Relaxed structures: Immm Na2PtO2(011) on R-3 CaSnF6(11-20)

6 cells of Na2PtO2(011) on 2 of CaSnF6(11-20), with [51-1] along [1-100]; the film is strained by −2.4% and −4.7% in the plane and +3.4% along its normal. The learned potential PET-MAD placed the film on the substrate, for up to three pairs of terminations. DFT then relaxed up to 6 Å on each side of the interface, with the rest of the substrate held and the rest of the film rigid, and the same atoms of each slab alone.

The interface (14 Ca, 84 F, 60 Na, 60 O, 30 Pt and 14 Sn atoms), relaxed in r2SCAN+rVV10:
262
Lattice="-4.5502 7.7252 0 -7.227 -7.7252 0 0 0 51.84" pbc="T T F"
F -7.366 -5.444 6.522
F -6.027 2.281 6.522
F -4.813 -4.579 6.959
F -6.375 -2.203 6.952
F -3.474 3.147 6.959
F -5.037 5.522 6.952
Ca -7.255 -7.555 7.678
Sn -6.492 -4.065 7.736
Ca -5.917 0.17 7.678
Sn -5.154 3.66 7.736
F -8.238 -3.504 8.454
F -6.899 4.221 8.454
F -9.886 -0.501 8.571
F -3.997 -0.501 8.571
F -6.681 -5.745 8.873
F -5.342 1.98 8.873
F -5.546 -3.301 9.321
F -7.21 -0.604 9.267
F -1.321 -0.604 9.267
F -4.208 4.425 9.321
F -8.464 1.72 9.446
F -2.575 1.72 9.446
Sn -8.857 -0.043 10.218
Sn -2.968 -0.043 10.218
Ca -8.174 3.784 10.252
Ca -2.285 3.784 10.252
F -9.119 -1.846 10.933
F -3.23 -1.846 10.933
F -10.51 0.508 11.123
F -4.621 0.509 11.123
F -7.601 -4.456 11.345
F -6.263 3.269 11.345
F -7.783 0.483 11.786
F -1.894 0.483 11.786
F -4.851 -4.458 12.105
F -6.253 -2.077 12.113
F -3.512 3.267 12.105
F -4.915 5.648 12.113
Sn -6.558 -3.863 12.906
Ca -5.889 0 12.906
Ca 0 0 12.906
Sn -5.219 3.863 12.906
F -6.863 -5.648 13.7
F -8.265 -3.267 13.708
F -5.524 2.077 13.7
F -6.926 4.458 13.708
F -9.842 -0.59 13.899
F -3.953 -0.59 13.899
F -5.549 -3.273 14.502
F -4.21 4.452 14.502
F -7.126 -0.595 14.693
F -1.237 -0.595 14.693
F -8.528 1.785 14.701
F -2.639 1.785 14.701
Ca -3.614 -3.863 15.495
Sn -8.833 0 15.495
Sn -2.944 0 15.495
Ca -2.275 3.863 15.495
F -9.138 -1.785 16.289
F -3.249 -1.785 16.289
F -10.54 0.595 16.296
F -4.651 0.595 16.296
F -7.567 -4.452 16.488
F -6.229 3.273 16.488
F -7.824 0.59 17.09
F -1.935 0.59 17.09
F -4.851 -4.458 17.282
F -6.253 -2.077 17.289
F -3.512 3.267 17.282
F -4.915 5.648 17.289
Sn -6.558 -3.863 18.083
Ca -5.889 0 18.083
Ca 0 0 18.083
Sn -5.219 3.863 18.083
F -6.85 -5.679 18.792
F -5.508 2.096 18.885
F -6.898 4.512 18.87
F -8.256 -3.324 18.954
F -9.772 -0.491 19.012
F -3.982 -0.44 19.212
F -5.433 -3.418 19.648
F -4.265 4.571 19.657
F -7.124 -0.787 19.779
F -8.096 1.727 19.861
F -1.281 -0.256 20.244
F -3.056 1.899 20.324
Sn -8.701 0.015 20.607
Ca -7.936 3.797 20.713
Ca -2.48 3.987 20.84
Sn -3.164 0.037 20.934
F -10.351 0.906 21.194
F -7.718 -4.611 21.29
F -9.503 -1.595 21.439
F -3.285 -1.844 21.462
F -4.88 0.262 21.851
F -6.034 3.441 21.876
F -6.386 -2.159 21.982
F -4.855 -4.558 22.226
F -7.769 0.33 22.321
Ca -0.036 -0.039 22.548
F -2.248 0.569 22.611
Sn -6.63 -3.944 22.779
F -3.585 3.984 22.832
F -5.708 5.789 23.128
F -6.954 -5.698 23.583
F -8.199 -3.143 23.67
Ca -6.083 -0.568 23.655
Sn -5.371 3.91 23.731
F -5.026 1.911 24.032
F -10.818 -0.666 24.249
F -7.238 3.391 24.196
F -5.662 -3.052 24.288
Na -9.78 -2.128 25.384
Na -4.535 -4.622 25.526
Na -3.498 0.723 25.574
O -4.883 4.619 25.567
Na -0.713 -0.716 25.698
Na -6.465 1.835 25.721
Na -7.283 -3.417 25.8
O -5.672 -0.291 25.854
O -2.831 -1.343 26.25
O -9.276 -4.054 26.425
O -8.396 1.13 26.353
O -6.529 -5.332 26.517
Pt -7.495 -0.614 26.847
Pt -4.703 -1.769 26.926
Pt -3.947 3.23 26.896
Pt -6.593 4.605 26.867
Pt -10.197 0.712 27.147
Pt -1.179 1.991 27.139
O -6.573 -2.26 27.593
O -5.83 2.848 27.57
O -9.27 -1.021 27.697
O -0.31 0.249 27.77
O -3.092 1.687 27.815
O -3.751 -3.276 27.865
Na -5.12 0.808 28.349
Na -5.874 -4.258 28.402
Na -8.635 -3.047 28.403
Na -2.376 -0.462 28.377
Na -7.848 2.178 28.373
Na -4.12 5.951 28.404
Na -5.484 3.458 29.845
Na -7.257 -6.823 29.906
Na -6.367 -1.675 29.873
Na -9.101 -0.378 29.901
Na -3.639 -2.95 30.019
Na -2.749 2.176 29.958
O -5.691 -3.713 30.605
O -8.408 -2.429 30.602
O -2.079 0.135 30.602
O -4.807 1.421 30.582
O -7.517 2.713 30.591
O -3.906 6.576 30.604
Pt -7.56 -4.144 31.272
Pt -3.946 -0.282 31.272
Pt -6.668 1.006 31.272
Pt -9.389 2.294 31.272
Pt -3.054 4.869 31.272
Pt -5.775 6.156 31.272
O -6.707 -5.861 31.934
O -3.093 -1.998 31.934
O -5.814 -0.71 31.934
O -8.536 0.577 31.934
O -2.201 3.152 31.934
O -4.922 4.44 31.934
Na -5.117 -2.7 32.633
Na -7.838 -1.413 32.633
Na -10.559 -0.125 32.633
Na -1.503 1.162 32.633
Na -4.224 2.45 32.633
Na -6.946 3.737 32.633
Na -6.422 -5.161 34.125
Na -9.143 -3.874 34.125
Na -2.808 -1.299 34.125
Na -5.53 -0.011 34.125
Na -8.251 1.276 34.125
Na -4.637 5.139 34.125
O -4.832 -2 34.825
O -7.553 -0.713 34.825
O -10.274 0.575 34.825
O -1.218 1.862 34.825
O -3.939 3.15 34.825
O -6.661 4.437 34.825
Pt -3.98 -3.713 35.492
Pt -6.701 -2.426 35.492
Pt -9.422 -1.138 35.492
Pt -0.366 0.15 35.492
Pt -3.087 1.437 35.492
Pt -5.809 2.725 35.492
O -5.848 -4.142 36.154
O -8.569 -2.854 36.154
O -2.234 -0.279 36.154
O -4.955 1.008 36.154
O -7.677 2.296 36.154
O -4.063 6.158 36.154
Na -7.871 -4.845 36.853
Na -4.258 -0.982 36.853
Na -6.979 0.305 36.853
Na -9.7 1.593 36.853
Na -3.365 4.168 36.853
Na -6.086 5.456 36.853
Na -5.563 -3.443 38.345
Na -8.284 -2.155 38.345
Na -11.005 -0.868 38.345
Na -1.949 0.42 38.345
Na -4.671 1.707 38.345
Na -7.392 2.995 38.345
O -7.586 -4.145 39.045
O -3.973 -0.282 39.045
O -6.694 1.005 39.045
O -9.415 2.293 39.045
O -3.08 4.868 39.045
O -5.801 6.156 39.045
Pt -6.734 -5.857 39.712
Pt -3.121 -1.995 39.712
Pt -5.842 -0.707 39.712
Pt -8.563 0.58 39.712
Pt -2.228 3.155 39.712
Pt -4.949 4.443 39.712
O -4.989 -2.424 40.374
O -7.71 -1.136 40.374
O -10.431 0.152 40.374
O -1.375 1.439 40.374
O -4.096 2.727 40.374
O -6.818 4.014 40.374
Na -4.307 -4.468 41.044
Na -7.028 -3.181 41.044
Na -9.75 -1.893 41.044
Na -0.694 -0.606 41.044
Na -3.415 0.682 41.044
Na -6.136 1.97 41.044
Na -8.361 -5.731 42.57
Na -4.748 -1.868 42.57
Na -7.469 -0.581 42.57
Na -10.19 0.707 42.57
Na -3.855 3.282 42.57
Na -6.577 4.569 42.57
O -4.088 -3.931 43.236
O -6.809 -2.643 43.236
O -9.53 -1.356 43.236
O -0.474 -0.068 43.236
O -3.195 1.219 43.236
O -5.917 2.507 43.236
Pt -5.955 -4.349 43.935
Pt -8.677 -3.061 43.935
Pt -2.342 -0.486 43.935
Pt -5.063 0.801 43.935
Pt -7.784 2.089 43.935
Pt -4.171 5.951 43.935
O -7.813 -4.752 44.642
O -4.199 -0.89 44.642
O -6.921 0.398 44.642
O -9.642 1.685 44.642
O -3.307 4.26 44.642
O -6.028 5.548 44.642
Na -7.123 -6.778 45.195
Na -3.51 -2.916 45.195
Na -6.231 -1.628 45.195
Na -8.952 -0.341 45.195
Na -2.618 2.234 45.195
Na -5.339 3.522 45.195

The strained slab of Immm Na2PtO2(011) alone (60 Na, 60 O and 30 Pt atoms), relaxed in r2SCAN+rVV10:
150
Lattice="-4.5502 7.7252 0 -7.227 -7.7252 0 0 0 33.6" pbc="T T F"
Na -4.411 -4.469 7.08
Na -7.132 -3.181 7.08
Na -9.853 -1.894 7.08
Na -0.797 -0.606 7.08
Na -3.519 0.681 7.08
Na -6.24 1.969 7.08
O -6.443 -5.206 7.611
O -9.164 -3.918 7.61
O -2.829 -1.343 7.61
O -5.55 -0.055 7.611
O -8.272 1.232 7.61
O -4.658 5.095 7.61
Pt -8.306 -5.616 8.307
Pt -4.693 -1.753 8.307
Pt -7.414 -0.465 8.307
Pt -10.135 0.822 8.306
Pt -3.8 3.397 8.307
Pt -6.522 4.685 8.306
O -7.448 -7.314 9.026
O -3.834 -3.451 9.026
O -6.555 -2.163 9.027
O -9.277 -0.876 9.026
O -2.942 1.699 9.026
O -5.663 2.986 9.026
Na -5.893 -4.232 9.706
Na -8.614 -2.944 9.706
Na -2.279 -0.369 9.706
Na -5.001 0.918 9.706
Na -7.722 2.206 9.706
Na -4.108 6.068 9.706
Na -7.189 -6.767 11.224
Na -3.575 -2.904 11.224
Na -6.297 -1.617 11.224
Na -9.018 -0.329 11.224
Na -2.683 2.246 11.224
Na -5.404 3.533 11.224
O -5.618 -3.662 11.91
O -8.339 -2.374 11.91
O -11.06 -1.087 11.91
O -2.004 0.201 11.91
O -4.725 1.488 11.91
O -7.447 2.776 11.91
Pt -7.488 -4.087 12.578
Pt -3.874 -0.225 12.578
Pt -6.596 1.063 12.578
Pt -9.317 2.351 12.578
Pt -2.982 4.926 12.578
Pt -5.703 6.213 12.578
O -6.635 -5.804 13.24
O -3.021 -1.941 13.24
O -5.742 -0.653 13.24
O -8.464 0.634 13.24
O -2.129 3.209 13.24
O -4.85 4.497 13.24
Na -5.045 -2.644 13.94
Na -7.766 -1.356 13.94
Na -10.487 -0.069 13.94
Na -1.431 1.219 13.94
Na -4.152 2.507 13.94
Na -6.874 3.794 13.94
Na -6.35 -5.104 15.432
Na -9.071 -3.817 15.432
Na -2.736 -1.242 15.432
Na -5.458 0.046 15.432
Na -8.179 1.333 15.432
Na -4.565 5.196 15.432
O -4.76 -1.944 16.131
O -7.481 -0.656 16.131
O -10.202 0.631 16.131
O -1.146 1.919 16.131
O -3.867 3.207 16.131
O -6.588 4.494 16.131
Pt -3.908 -3.656 16.798
Pt -6.629 -2.369 16.798
Pt -9.35 -1.081 16.798
Pt -0.294 0.206 16.798
Pt -3.015 1.494 16.798
Pt -5.736 2.781 16.798
O -5.776 -4.085 17.46
O -8.497 -2.798 17.46
O -2.162 -0.223 17.46
O -4.883 1.065 17.46
O -7.605 2.353 17.46
O -3.991 6.215 17.46
Na -7.799 -4.788 18.16
Na -4.185 -0.925 18.16
Na -6.907 0.362 18.16
Na -9.628 1.65 18.16
Na -3.293 4.225 18.16
Na -6.014 5.513 18.16
Na -5.491 -3.386 19.652
Na -8.212 -2.098 19.652
Na -10.933 -0.811 19.652
Na -1.877 0.477 19.652
Na -4.598 1.764 19.652
Na -7.32 3.052 19.652
O -7.514 -4.088 20.351
O -3.9 -0.225 20.351
O -6.622 1.062 20.351
O -9.343 2.35 20.351
O -3.008 4.925 20.351
O -5.729 6.213 20.351
Pt -6.662 -5.8 21.018
Pt -3.048 -1.938 21.018
Pt -5.77 -0.65 21.018
Pt -8.491 0.637 21.018
Pt -2.156 3.212 21.018
Pt -4.877 4.5 21.018
O -4.916 -2.367 21.68
O -7.638 -1.079 21.68
O -10.359 0.208 21.68
O -1.303 1.496 21.68
O -4.024 2.783 21.68
O -6.745 4.071 21.68
Na -4.235 -4.411 22.35
Na -6.956 -3.124 22.35
Na -9.678 -1.836 22.35
Na -0.622 -0.549 22.35
Na -3.343 0.739 22.35
Na -6.064 2.026 22.35
Na -8.289 -5.674 23.876
Na -4.676 -1.811 23.876
Na -7.397 -0.524 23.876
Na -10.118 0.764 23.876
Na -3.783 3.339 23.876
Na -6.505 4.626 23.876
O -4.015 -3.874 24.543
O -6.737 -2.586 24.543
O -9.458 -1.299 24.543
O -0.402 -0.011 24.543
O -3.123 1.276 24.543
O -5.844 2.564 24.543
Pt -5.883 -4.292 25.241
Pt -8.605 -3.004 25.241
Pt -2.27 -0.429 25.241
Pt -4.991 0.858 25.241
Pt -7.712 2.146 25.241
Pt -4.099 6.008 25.241
O -7.741 -4.696 25.948
O -4.127 -0.833 25.948
O -6.849 0.455 25.948
O -9.57 1.742 25.948
O -3.235 4.317 25.948
O -5.956 5.605 25.948
Na -7.051 -6.721 26.502
Na -3.438 -2.859 26.502
Na -6.159 -1.571 26.502
Na -8.88 -0.284 26.502
Na -2.545 2.291 26.502
Na -5.267 3.579 26.502
